Relaxed structures: P4/mbm Mo3B2(110) on Fddd TiSi2(010)

3 cells of Mo3B2(110) on 4 of TiSi2(010), with [1-10] along [001]; the film is strained by +1.4% and +0.1% in the plane and −0.4% along its normal. The learned potential PET-MAD placed the film on the substrate, for up to three pairs of terminations. DFT then relaxed up to 6 Å on each side of the interface, with the rest of the substrate held and the rest of the film rigid, and the same atoms of each slab alone.

The interface (36 B, 54 Mo, 48 Si and 24 Ti atoms), relaxed in r2SCAN+rVV10:
162
Lattice="0 8.5082 0 -9.5545 0 0 0 0 38.4" pbc="T T F"
Si -5.982 2.115 7.318
Si -1.204 2.115 7.318
Si -8.37 6.37 7.318
Si -3.593 6.37 7.318
Ti -7.161 4.252 7.852
Ti -2.383 4.252 7.852
Ti -9.549 8.506 7.852
Ti -4.772 8.506 7.852
Si -8.36 2.13 8.594
Si -3.583 2.13 8.594
Si -5.972 6.384 8.594
Si -1.194 6.384 8.594
Si -7.164 0.001 8.997
Si -2.387 0.001 8.997
Si -9.553 4.255 8.997
Si -4.775 4.255 8.997
Ti -5.974 2.128 9.925
Ti -1.197 2.128 9.925
Ti -8.362 6.383 9.925
Ti -3.585 6.383 9.925
Si -4.778 0.001 10.608
Si -0.001 0.001 10.608
Si -7.167 4.255 10.608
Si -2.389 4.255 10.608
Si -8.364 2.126 11.165
Si -3.587 2.126 11.165
Si -5.975 6.38 11.165
Si -1.198 6.38 11.165
Ti -7.166 0.001 11.899
Ti -2.388 0.001 11.899
Ti -4.777 4.255 11.899
Ti 0 4.255 11.899
Si -5.971 2.127 12.623
Si -1.194 2.127 12.623
Si -8.36 6.381 12.623
Si -3.583 6.381 12.623
Si -4.777 0 13.244
Si 0 0 13.244
Si -7.166 4.254 13.244
Si -2.389 4.254 13.244
Ti -8.362 2.133 13.991
Ti -3.577 2.109 13.989
Ti -5.97 6.39 13.964
Ti -1.191 6.387 14.049
Si -4.752 4.256 14.553
Si -7.187 8.498 14.645
Si -2.384 0.015 14.681
Si 0 4.248 14.744
Si -5.985 2.113 15.206
Si -8.347 6.353 15.249
Si -1.194 2.128 15.292
Si -3.571 6.378 15.271
Ti -4.781 0.015 16.005
Ti -0.02 0.001 15.971
Ti -7.158 4.223 16.06
Ti -2.343 4.267 16.079
Si -5.913 6.329 16.55
Si -3.381 2.001 16.748
Si -8.434 2.211 16.768
Si -1.39 6.476 16.797
Si -4.8 4.168 16.956
Si -7.396 0.1 17.201
Si -9.543 4.428 17.459
Ti -5.828 1.939 17.865
Si -2.439 8.339 18.111
Ti -1.187 2.158 18.161
Ti -3.847 6.098 18.379
Si -9.407 8.016 18.43
Si -5.53 7.997 18.408
Ti -7.604 6.124 18.492
Si -3.945 3.475 18.946
Si -7.36 3.625 18.869
B -9.06 4.638 19.569
B -2.523 4.729 19.724
B -5.759 4.811 19.669
Mo -7.341 0.434 20.1
Mo -4.115 0.5 20.207
Mo -1.007 0.494 20.305
Mo -8.933 2.584 20.632
Mo -5.742 2.635 20.61
Mo -8.973 6.797 20.638
Mo -2.523 6.843 20.601
Mo -5.737 6.858 20.634
Mo -2.536 2.625 20.726
Mo -7.342 4.743 21.377
Mo -0.979 4.723 21.386
Mo -4.189 4.761 21.387
B -5.75 0.489 21.821
B -8.905 0.461 21.877
B -2.586 0.471 21.927
Mo -7.339 1.959 22.757
Mo -4.159 1.998 22.801
Mo -0.954 1.951 22.818
B -8.921 3.747 22.797
B -5.76 3.771 22.788
B -2.571 3.772 22.835
B -8.927 5.695 22.811
B -5.76 5.706 22.801
B -2.57 5.713 22.812
Mo -7.345 7.488 22.764
Mo -4.144 7.493 22.769
Mo -0.967 7.485 22.797
B -8.921 0.474 23.744
B -5.749 0.475 23.729
B -2.563 0.474 23.759
Mo -7.34 4.733 24.231
Mo -4.159 4.746 24.232
Mo -0.969 4.724 24.23
Mo -8.92 2.604 24.92
Mo -5.758 2.6 24.919
Mo -2.563 2.605 24.931
Mo -8.931 6.862 24.917
Mo -5.753 6.862 24.914
Mo -2.56 6.861 24.917
Mo -7.34 0.478 25.565
Mo -4.155 0.478 25.565
Mo -0.97 0.478 25.565
B -8.932 4.732 26.075
B -5.747 4.732 26.075
B -2.562 4.732 26.075
B -8.932 1.43 27.027
B -5.747 1.43 27.027
B -2.562 1.43 27.027
Mo -7.34 3.269 26.997
Mo -4.155 3.269 26.997
Mo -0.97 3.269 26.997
Mo -7.339 6.2 26.998
Mo -4.155 6.2 26.998
Mo -0.97 6.2 26.998
B -8.932 8.036 27.027
B -5.747 8.036 27.027
B -2.562 8.036 27.027
B -8.931 4.733 27.97
B -5.747 4.733 27.97
B -2.562 4.733 27.97
Mo -7.34 0.48 28.47
Mo -4.155 0.48 28.47
Mo -0.97 0.48 28.47
Mo -8.934 2.574 29.157
Mo -5.749 2.574 29.157
Mo -2.564 2.574 29.157
Mo -8.934 6.893 29.155
Mo -5.749 6.893 29.155
Mo -2.564 6.893 29.155
Mo -7.341 4.734 29.802
Mo -4.156 4.734 29.802
Mo -0.971 4.734 29.802
B -8.934 0.477 30.409
B -5.75 0.477 30.409
B -2.565 0.477 30.409
Mo -7.339 2.065 31.084
Mo -4.154 2.065 31.084
Mo -0.969 2.065 31.084
B -8.934 3.797 31.148
B -5.749 3.797 31.148
B -2.564 3.797 31.148
Mo -7.341 7.4 31.083
Mo -4.156 7.4 31.083
Mo -0.971 7.4 31.083
B -8.934 5.67 31.15
B -5.749 5.67 31.15
B -2.564 5.67 31.15

The strained slab of P4/mbm Mo3B2(110) alone (36 B and 54 Mo atoms), relaxed in r2SCAN+rVV10:
90
Lattice="0 8.5082 0 -9.5545 0 0 0 0 25.6" pbc="T T F"
B -8.908 4.742 7.15
B -5.723 4.742 7.15
B -2.538 4.742 7.15
Mo -7.316 0.488 7.56
Mo -4.131 0.488 7.56
Mo -0.946 0.488 7.56
Mo -8.908 2.638 7.845
Mo -5.723 2.638 7.845
Mo -2.538 2.638 7.845
Mo -8.908 6.846 7.845
Mo -5.723 6.846 7.845
Mo -2.538 6.846 7.845
Mo -7.316 4.742 8.699
Mo -4.131 4.742 8.699
Mo -0.946 4.742 8.699
B -8.908 0.488 9.134
B -5.723 0.488 9.134
B -2.538 0.488 9.134
Mo -7.316 1.979 10.044
Mo -4.131 1.979 10.044
Mo -0.946 1.979 10.044
Mo -7.315 7.506 10.044
Mo -4.131 7.506 10.044
Mo -0.946 7.506 10.044
B -8.908 3.756 10.074
B -5.723 3.755 10.074
B -2.538 3.755 10.074
B -8.908 5.73 10.074
B -5.723 5.73 10.074
B -2.538 5.73 10.074
B -8.908 0.488 10.983
B -5.723 0.488 10.983
B -2.538 0.488 10.983
Mo -7.315 4.743 11.518
Mo -4.13 4.743 11.518
Mo -0.946 4.743 11.518
Mo -8.908 2.611 12.188
Mo -5.723 2.611 12.188
Mo -2.539 2.611 12.188
Mo -8.908 6.875 12.188
Mo -5.723 6.875 12.188
Mo -2.538 6.875 12.188
Mo -7.315 0.488 12.83
Mo -4.131 0.488 12.83
Mo -0.946 0.488 12.83
B -8.908 4.742 13.34
B -5.723 4.742 13.34
B -2.538 4.742 13.34
B -8.908 1.44 14.292
B -5.723 1.44 14.292
B -2.538 1.44 14.292
Mo -7.316 3.279 14.262
Mo -4.131 3.279 14.262
Mo -0.946 3.279 14.262
Mo -7.315 6.21 14.263
Mo -4.131 6.21 14.263
Mo -0.946 6.21 14.263
B -8.908 8.046 14.292
B -5.723 8.046 14.292
B -2.538 8.046 14.292
B -8.908 4.743 15.235
B -5.723 4.743 15.235
B -2.538 4.743 15.235
Mo -7.316 0.49 15.735
Mo -4.131 0.49 15.735
Mo -0.946 0.49 15.735
Mo -8.91 2.584 16.422
Mo -5.725 2.584 16.422
Mo -2.54 2.584 16.422
Mo -8.91 6.903 16.42
Mo -5.725 6.903 16.42
Mo -2.54 6.903 16.42
Mo -7.317 4.744 17.067
Mo -4.132 4.744 17.067
Mo -0.947 4.744 17.067
B -8.91 0.487 17.674
B -5.726 0.487 17.674
B -2.541 0.487 17.674
Mo -7.315 2.075 18.349
Mo -4.13 2.075 18.349
Mo -0.945 2.075 18.349
Mo -7.317 7.41 18.348
Mo -4.132 7.41 18.348
Mo -0.947 7.41 18.348
B -8.91 3.807 18.413
B -5.725 3.807 18.413
B -2.54 3.807 18.413
B -8.91 5.68 18.415
B -5.725 5.68 18.415
B -2.54 5.68 18.415

The interface (36 B, 54 Mo, 48 Si and 24 Ti atoms), relaxed in r2SCAN+rVV10:
162
Lattice="0 8.5082 0 -9.5545 0 0 0 0 38.4" pbc="T T F"
Si -5.982 2.115 7.005
Si -1.204 2.115 7.005
Si -8.37 6.37 7.005
Si -3.593 6.37 7.005
Ti -7.161 4.252 7.539
Ti -2.383 4.252 7.539
Ti -9.549 8.506 7.539
Ti -4.772 8.506 7.539
Si -8.36 2.13 8.281
Si -3.583 2.13 8.281
Si -5.972 6.384 8.281
Si -1.194 6.384 8.281
Si -7.164 0.001 8.685
Si -2.387 0.001 8.685
Si -9.553 4.255 8.685
Si -4.775 4.255 8.685
Ti -5.974 2.128 9.613
Ti -1.197 2.128 9.613
Ti -8.362 6.383 9.613
Ti -3.585 6.383 9.613
Si -4.778 0.001 10.296
Si -0.001 0.001 10.296
Si -7.167 4.255 10.296
Si -2.389 4.255 10.296
Si -8.364 2.126 10.853
Si -3.587 2.126 10.853
Si -5.975 6.38 10.853
Si -1.198 6.38 10.853
Ti -7.166 0.001 11.586
Ti -2.388 0.001 11.586
Ti -4.777 4.255 11.586
Ti 0 4.255 11.586
Si -5.971 2.127 12.31
Si -1.194 2.127 12.31
Si -8.36 6.381 12.31
Si -3.583 6.381 12.31
Si -4.777 0 12.932
Si 0 0 12.932
Si -7.166 4.254 12.932
Si -2.389 4.254 12.932
Ti -5.958 6.374 13.628
Ti -8.365 2.135 13.686
Ti -3.592 2.122 13.675
Ti -1.192 6.379 13.691
Si -7.183 8.462 14.252
Si -2.382 0.028 14.365
Si -0.014 4.248 14.432
Si -4.764 4.254 14.389
Si -5.986 2.111 14.931
Si -3.54 6.397 14.938
Si -1.195 2.195 15.04
Si -8.39 6.3 15.011
Ti -0.03 0 15.569
Ti -4.779 0.001 15.724
Ti -7.177 4.187 15.8
Ti -2.382 4.301 15.83
Si -5.865 6.211 16.196
Si -3.536 2.088 16.444
Si -8.54 2.212 16.532
Si -1.169 6.458 16.52
Si -7.411 0.162 16.67
Si -4.748 4.165 16.954
Si -2.398 0.037 17.236
Ti -5.928 1.943 17.65
Ti -8.135 6.31 17.738
Ti -3.669 6.415 17.658
Ti -1.281 2.29 17.828
Si -9.502 0.005 18.04
Si -5.881 7.707 18.009
Si -6.646 4.261 18.614
Si -9.47 4.329 18.665
Si -2.687 4.318 18.654
Mo -7.699 0.112 19.772
Mo -4.581 0.1 19.836
Mo -1.565 0.052 19.839
Mo -9.358 2.12 20.102
Mo -3.066 2.18 20.112
Mo -6.194 6.396 20.122
Mo -9.453 6.521 20.113
Mo -6.23 2.211 20.204
Mo -2.999 6.437 20.198
Mo -7.856 4.316 20.924
Mo -4.603 4.313 20.899
Mo -1.404 4.311 20.938
B -9.389 0.063 21.416
B -6.173 0.065 21.448
B -3.057 0.053 21.501
Mo -7.814 1.557 22.339
Mo -1.429 1.566 22.306
B -9.398 3.344 22.316
B -3.023 3.344 22.297
B -6.213 3.381 22.307
B -9.402 5.287 22.311
B -6.216 5.28 22.296
B -3.028 5.255 22.313
Mo -7.802 7.069 22.284
Mo -4.625 7.068 22.345
Mo -4.616 1.569 22.367
Mo -1.43 7.059 22.353
B -9.394 0.059 23.266
B -6.215 0.06 23.281
B -3.026 0.06 23.303
Mo -7.806 4.328 23.792
Mo -4.62 4.318 23.774
Mo -1.437 4.305 23.797
Mo -9.4 2.194 24.45
Mo -6.219 2.203 24.439
Mo -9.388 6.437 24.448
Mo -6.218 6.434 24.446
Mo -3.03 6.431 24.448
Mo -3.025 2.202 24.454
Mo -7.806 0.063 25.09
Mo -4.622 0.063 25.09
Mo -1.437 0.063 25.09
B -9.399 4.317 25.599
B -6.214 4.317 25.599
B -3.029 4.317 25.599
B -9.399 1.021 26.553
B -6.214 1.021 26.553
B -3.029 1.021 26.553
Mo -7.806 2.848 26.553
Mo -4.622 2.848 26.553
Mo -1.437 2.848 26.553
Mo -7.806 5.787 26.553
Mo -4.622 5.787 26.553
Mo -1.437 5.787 26.553
B -9.399 7.614 26.553
B -6.214 7.614 26.553
B -3.029 7.614 26.553
B -9.399 4.317 27.493
B -6.214 4.317 27.493
B -3.029 4.317 27.493
Mo -7.808 0.064 28.026
Mo -4.623 0.064 28.026
Mo -1.438 0.064 28.026
Mo -9.4 2.187 28.666
Mo -6.215 2.187 28.666
Mo -3.03 2.187 28.666
Mo -9.4 6.445 28.665
Mo -6.215 6.445 28.665
Mo -3.03 6.445 28.665
Mo -7.809 4.316 29.344
Mo -4.624 4.316 29.344
Mo -1.439 4.316 29.344
B -9.4 0.062 29.75
B -6.215 0.062 29.75
B -3.031 0.062 29.75
Mo -7.809 1.524 30.745
Mo -4.624 1.524 30.745
Mo -1.439 1.524 30.745
B -9.403 3.409 30.68
B -6.218 3.409 30.68
B -3.033 3.409 30.68
B -9.403 5.226 30.679
B -6.218 5.226 30.679
B -3.033 5.226 30.679
Mo -7.806 7.111 30.742
Mo -4.621 7.111 30.742
Mo -1.436 7.111 30.742
B -9.402 0.061 31.459
B -6.217 0.061 31.459
B -3.032 0.061 31.459

The strained slab of P4/mbm Mo3B2(110) alone (36 B and 54 Mo atoms), relaxed in r2SCAN+rVV10:
90
Lattice="0 8.5082 0 -9.5545 0 0 0 0 25.6" pbc="T T F"
Mo -7.816 0.053 6.984
Mo -4.631 0.053 6.984
Mo -1.446 0.053 6.985
Mo -9.408 2.15 7.34
Mo -6.223 2.149 7.34
Mo -3.039 2.15 7.34
Mo -9.409 6.465 7.34
Mo -6.224 6.465 7.34
Mo -3.039 6.465 7.34
Mo -7.816 4.307 8.129
Mo -4.631 4.307 8.129
Mo -1.446 4.307 8.129
B -9.409 0.053 8.583
B -6.224 0.053 8.582
B -3.039 0.053 8.583
Mo -7.816 1.554 9.467
Mo -4.631 1.554 9.466
Mo -1.446 1.554 9.467
B -9.409 3.351 9.458
B -6.224 3.351 9.457
B -3.039 3.351 9.458
B -9.409 5.263 9.457
B -6.224 5.263 9.457
B -3.039 5.263 9.457
Mo -7.816 7.06 9.466
Mo -4.631 7.06 9.466
Mo -1.446 7.06 9.466
B -9.409 0.053 10.422
B -6.224 0.053 10.422
B -3.039 0.053 10.422
Mo -7.816 4.307 10.959
Mo -4.631 4.307 10.959
Mo -1.446 4.307 10.959
Mo -9.409 2.182 11.596
Mo -6.224 2.182 11.596
Mo -3.039 2.182 11.596
Mo -9.409 6.432 11.596
Mo -6.224 6.432 11.596
Mo -3.039 6.432 11.596
Mo -7.816 0.053 12.243
Mo -4.631 0.053 12.243
Mo -1.446 0.053 12.243
B -9.408 4.307 12.752
B -6.224 4.307 12.752
B -3.039 4.307 12.752
B -9.408 1.011 13.706
B -6.224 1.011 13.706
B -3.039 1.011 13.706
Mo -7.816 2.838 13.706
Mo -4.631 2.838 13.706
Mo -1.446 2.838 13.706
Mo -7.816 5.777 13.706
Mo -4.631 5.777 13.706
Mo -1.446 5.777 13.706
B -9.408 7.603 13.706
B -6.224 7.603 13.706
B -3.039 7.603 13.706
B -9.409 4.307 14.646
B -6.224 4.307 14.646
B -3.039 4.307 14.646
Mo -7.817 0.054 15.179
Mo -4.632 0.054 15.179
Mo -1.448 0.054 15.179
Mo -9.41 2.177 15.819
Mo -6.225 2.177 15.819
Mo -3.04 2.177 15.819
Mo -9.41 6.435 15.818
Mo -6.225 6.435 15.818
Mo -3.04 6.435 15.818
Mo -7.818 4.306 16.497
Mo -4.633 4.306 16.497
Mo -1.448 4.306 16.497
B -9.41 0.052 16.903
B -6.225 0.052 16.903
B -3.04 0.052 16.903
B -9.412 3.399 17.834
B -6.228 3.399 17.834
B -3.043 3.399 17.834
B -9.413 5.216 17.832
B -6.228 5.216 17.832
B -3.043 5.216 17.832
Mo -7.818 1.514 17.898
Mo -4.633 1.514 17.898
Mo -1.449 1.514 17.898
Mo -7.816 7.101 17.895
Mo -4.631 7.101 17.895
Mo -1.446 7.101 17.895
B -9.411 0.051 18.613
B -6.226 0.051 18.613
B -3.041 0.051 18.613

The interface (36 B, 54 Mo, 48 Si and 24 Ti atoms), relaxed in r2SCAN+rVV10:
162
Lattice="0 8.5082 0 -9.5545 0 0 0 0 38.4" pbc="T T F"
Si -5.982 2.115 7.231
Si -1.204 2.115 7.231
Si -8.37 6.37 7.231
Si -3.593 6.37 7.231
Ti -7.161 4.252 7.765
Ti -2.383 4.252 7.765
Ti -9.549 8.506 7.765
Ti -4.772 8.506 7.765
Si -8.36 2.13 8.507
Si -3.583 2.13 8.507
Si -5.972 6.384 8.507
Si -1.194 6.384 8.507
Si -7.164 0.001 8.911
Si -2.387 0.001 8.911
Si -9.553 4.255 8.911
Si -4.775 4.255 8.911
Ti -5.974 2.128 9.838
Ti -1.197 2.128 9.838
Ti -8.362 6.383 9.838
Ti -3.585 6.383 9.838
Si -4.778 0.001 10.521
Si -0.001 0.001 10.521
Si -7.167 4.255 10.521
Si -2.389 4.255 10.521
Si -8.364 2.126 11.079
Si -3.587 2.126 11.079
Si -5.975 6.38 11.079
Si -1.198 6.38 11.079
Ti -7.166 0.001 11.812
Ti -2.388 0.001 11.812
Ti -4.777 4.255 11.812
Ti 0 4.255 11.812
Si -5.971 2.127 12.536
Si -1.194 2.127 12.536
Si -8.36 6.381 12.536
Si -3.583 6.381 12.536
Si -4.777 0 13.158
Si 0 0 13.158
Si -7.166 4.254 13.158
Si -2.389 4.254 13.158
Ti -8.357 2.117 13.864
Ti -3.58 2.127 13.891
Ti -1.195 6.382 13.934
Ti -5.961 6.375 13.961
Si -7.178 0.009 14.604
Si -9.533 4.247 14.562
Si -2.408 8.497 14.565
Si -4.75 4.244 14.671
Si -5.971 2.141 15.132
Si -1.197 2.098 15.114
Si -8.348 6.38 15.225
Si -3.584 6.365 15.156
Ti -4.818 0.005 15.912
Ti -2.366 4.222 15.934
Ti -0.016 8.481 15.925
Ti -7.133 4.28 15.958
Si -8.303 2.097 16.558
Si -3.639 2.184 16.623
Si -1.15 6.277 16.685
Si -5.995 6.412 16.799
Si -2.623 0.06 17.042
Si 0 4.199 17.111
Si -4.681 4.325 17.348
Si -7.204 0.011 17.388
Ti -1 1.896 17.783
Ti -6.08 2.199 17.828
Ti -8.396 6.434 18.061
Si -0.98 7.83 18.447
Si -4.877 0.035 18.497
Si -7.556 4.136 18.483
Si -2.061 4.092 18.517
Ti -3.393 6.358 18.647
B -8.116 2.089 19.376
B -4.909 1.955 19.609
B -1.871 2.236 19.663
Mo -0.09 3.617 20.241
B -5.028 7.19 20.224
Mo -6.647 0.496 20.263
Mo -0.189 0.632 20.34
B -8.069 5.427 20.252
B -4.95 5.419 20.34
B -1.754 5.4 20.271
B -8.123 7.195 20.338
B -1.773 7.203 20.32
Mo -3.282 0.588 20.388
Mo -6.486 3.45 20.484
Mo -3.493 3.614 20.454
B -4.937 1.983 21.343
B -8.14 2.061 21.254
B -1.764 2.103 21.355
Mo -6.533 6.317 21.841
Mo -3.355 6.341 21.819
Mo -0.187 6.3 21.843
Mo -8.144 4.217 22.41
Mo -1.772 4.223 22.417
Mo -8.147 8.415 22.409
Mo -4.949 8.404 22.412
Mo -1.741 8.426 22.439
Mo -4.959 4.213 22.49
Mo -6.55 2.032 23.117
Mo -3.358 2.056 23.129
Mo -0.166 2.085 23.086
B -8.139 6.316 23.621
B -4.947 6.325 23.619
B -1.765 6.318 23.611
B -8.138 1.111 24.541
B -4.952 1.1 24.544
B -1.759 1.118 24.548
B -8.138 3.009 24.542
B -1.764 3.015 24.542
Mo -6.549 7.799 24.546
B -4.955 2.999 24.557
Mo -6.548 4.811 24.557
Mo -3.345 4.823 24.559
Mo -0.171 4.834 24.558
Mo -3.361 7.808 24.551
Mo -0.175 7.823 24.554
B -8.136 6.317 25.511
B -4.951 6.317 25.511
B -1.766 6.317 25.511
Mo -6.543 2.063 26.021
Mo -3.358 2.063 26.021
Mo -0.174 2.063 26.021
Mo -8.138 4.197 26.662
Mo -4.954 4.197 26.662
Mo -1.769 4.197 26.662
Mo -8.137 8.435 26.662
Mo -4.952 8.435 26.662
Mo -1.767 8.435 26.662
Mo -6.544 6.317 27.302
Mo -3.36 6.317 27.302
Mo -0.175 6.317 27.302
B -8.136 2.062 27.826
B -4.951 2.062 27.826
B -1.766 2.062 27.826
Mo -6.542 0.556 28.78
Mo -3.358 0.556 28.78
Mo -0.173 0.556 28.78
Mo -6.542 3.572 28.78
Mo -3.358 3.572 28.78
Mo -0.173 3.572 28.78
B -8.137 5.372 28.791
B -4.952 5.372 28.791
B -1.767 5.372 28.791
B -8.136 7.261 28.792
B -4.951 7.261 28.792
B -1.766 7.261 28.792
B -8.136 2.064 29.685
B -4.951 2.064 29.685
B -1.766 2.064 29.685
Mo -6.545 6.317 30.145
Mo -3.36 6.317 30.145
Mo -0.175 6.317 30.145
Mo -8.132 4.162 30.886
Mo -4.948 4.162 30.886
Mo -1.763 4.162 30.886
Mo -8.135 8.473 30.889
Mo -4.95 8.473 30.889
Mo -1.766 8.473 30.889
Mo -6.542 2.061 31.277
Mo -3.357 2.061 31.277
Mo -0.173 2.061 31.277

The strained slab of P4/mbm Mo3B2(110) alone (36 B and 54 Mo atoms), relaxed in r2SCAN+rVV10:
90
Lattice="0 8.5082 0 -9.5545 0 0 0 0 25.6" pbc="T T F"
B -8.129 2.051 6.976
B -4.944 2.051 6.976
B -1.759 2.051 6.976
Mo -6.536 0.588 7.674
Mo -3.351 0.588 7.674
Mo -0.166 0.588 7.674
Mo -6.536 3.515 7.674
Mo -3.351 3.515 7.674
Mo -0.167 3.515 7.674
B -8.129 5.396 7.721
B -4.944 5.396 7.721
B -1.759 5.396 7.721
B -8.129 7.214 7.721
B -4.944 7.214 7.721
B -1.759 7.214 7.721
B -8.129 2.051 8.699
B -4.944 2.051 8.699
B -1.759 2.051 8.699
Mo -6.536 6.305 9.113
Mo -3.351 6.305 9.113
Mo -0.167 6.305 9.113
Mo -8.129 4.189 9.767
Mo -4.944 4.189 9.767
Mo -1.759 4.189 9.767
Mo -8.129 8.421 9.767
Mo -4.944 8.421 9.767
Mo -1.759 8.421 9.767
Mo -6.536 2.051 10.414
Mo -3.351 2.051 10.414
Mo -0.167 2.051 10.414
B -8.129 6.305 10.94
B -4.944 6.305 10.94
B -1.759 6.305 10.94
B -8.128 1.101 11.884
B -4.943 1.101 11.884
B -1.759 1.101 11.884
B -8.128 3.001 11.884
B -4.944 3.001 11.884
B -1.759 3.001 11.884
Mo -6.536 4.819 11.889
Mo -3.351 4.819 11.889
Mo -0.167 4.819 11.889
Mo -6.536 7.792 11.888
Mo -3.351 7.792 11.888
Mo -0.166 7.792 11.888
B -8.128 6.306 12.847
B -4.943 6.306 12.847
B -1.758 6.306 12.847
Mo -6.535 2.051 13.356
Mo -3.351 2.051 13.356
Mo -0.166 2.051 13.356
Mo -8.13 4.186 13.998
Mo -4.946 4.186 13.998
Mo -1.761 4.186 13.998
Mo -8.129 8.424 13.998
Mo -4.944 8.424 13.998
Mo -1.759 8.424 13.998
Mo -6.536 6.306 14.637
Mo -3.352 6.306 14.637
Mo -0.167 6.306 14.637
B -8.128 2.051 15.162
B -4.943 2.051 15.162
B -1.758 2.051 15.162
Mo -6.535 0.545 16.115
Mo -3.35 0.545 16.115
Mo -0.165 0.545 16.115
Mo -6.535 3.561 16.115
Mo -3.35 3.561 16.115
Mo -0.165 3.561 16.115
B -8.129 5.361 16.126
B -4.944 5.361 16.126
B -1.759 5.361 16.126
B -8.128 7.25 16.127
B -4.943 7.25 16.127
B -1.758 7.25 16.127
B -8.128 2.053 17.021
B -4.943 2.053 17.021
B -1.758 2.053 17.021
Mo -6.537 6.306 17.481
Mo -3.352 6.306 17.481
Mo -0.167 6.306 17.481
Mo -8.124 4.151 18.221
Mo -4.94 4.151 18.221
Mo -1.755 4.151 18.221
Mo -8.127 8.462 18.224
Mo -4.943 8.462 18.224
Mo -1.758 8.462 18.224
Mo -6.534 2.05 18.613
Mo -3.35 2.05 18.613
Mo -0.165 2.05 18.613
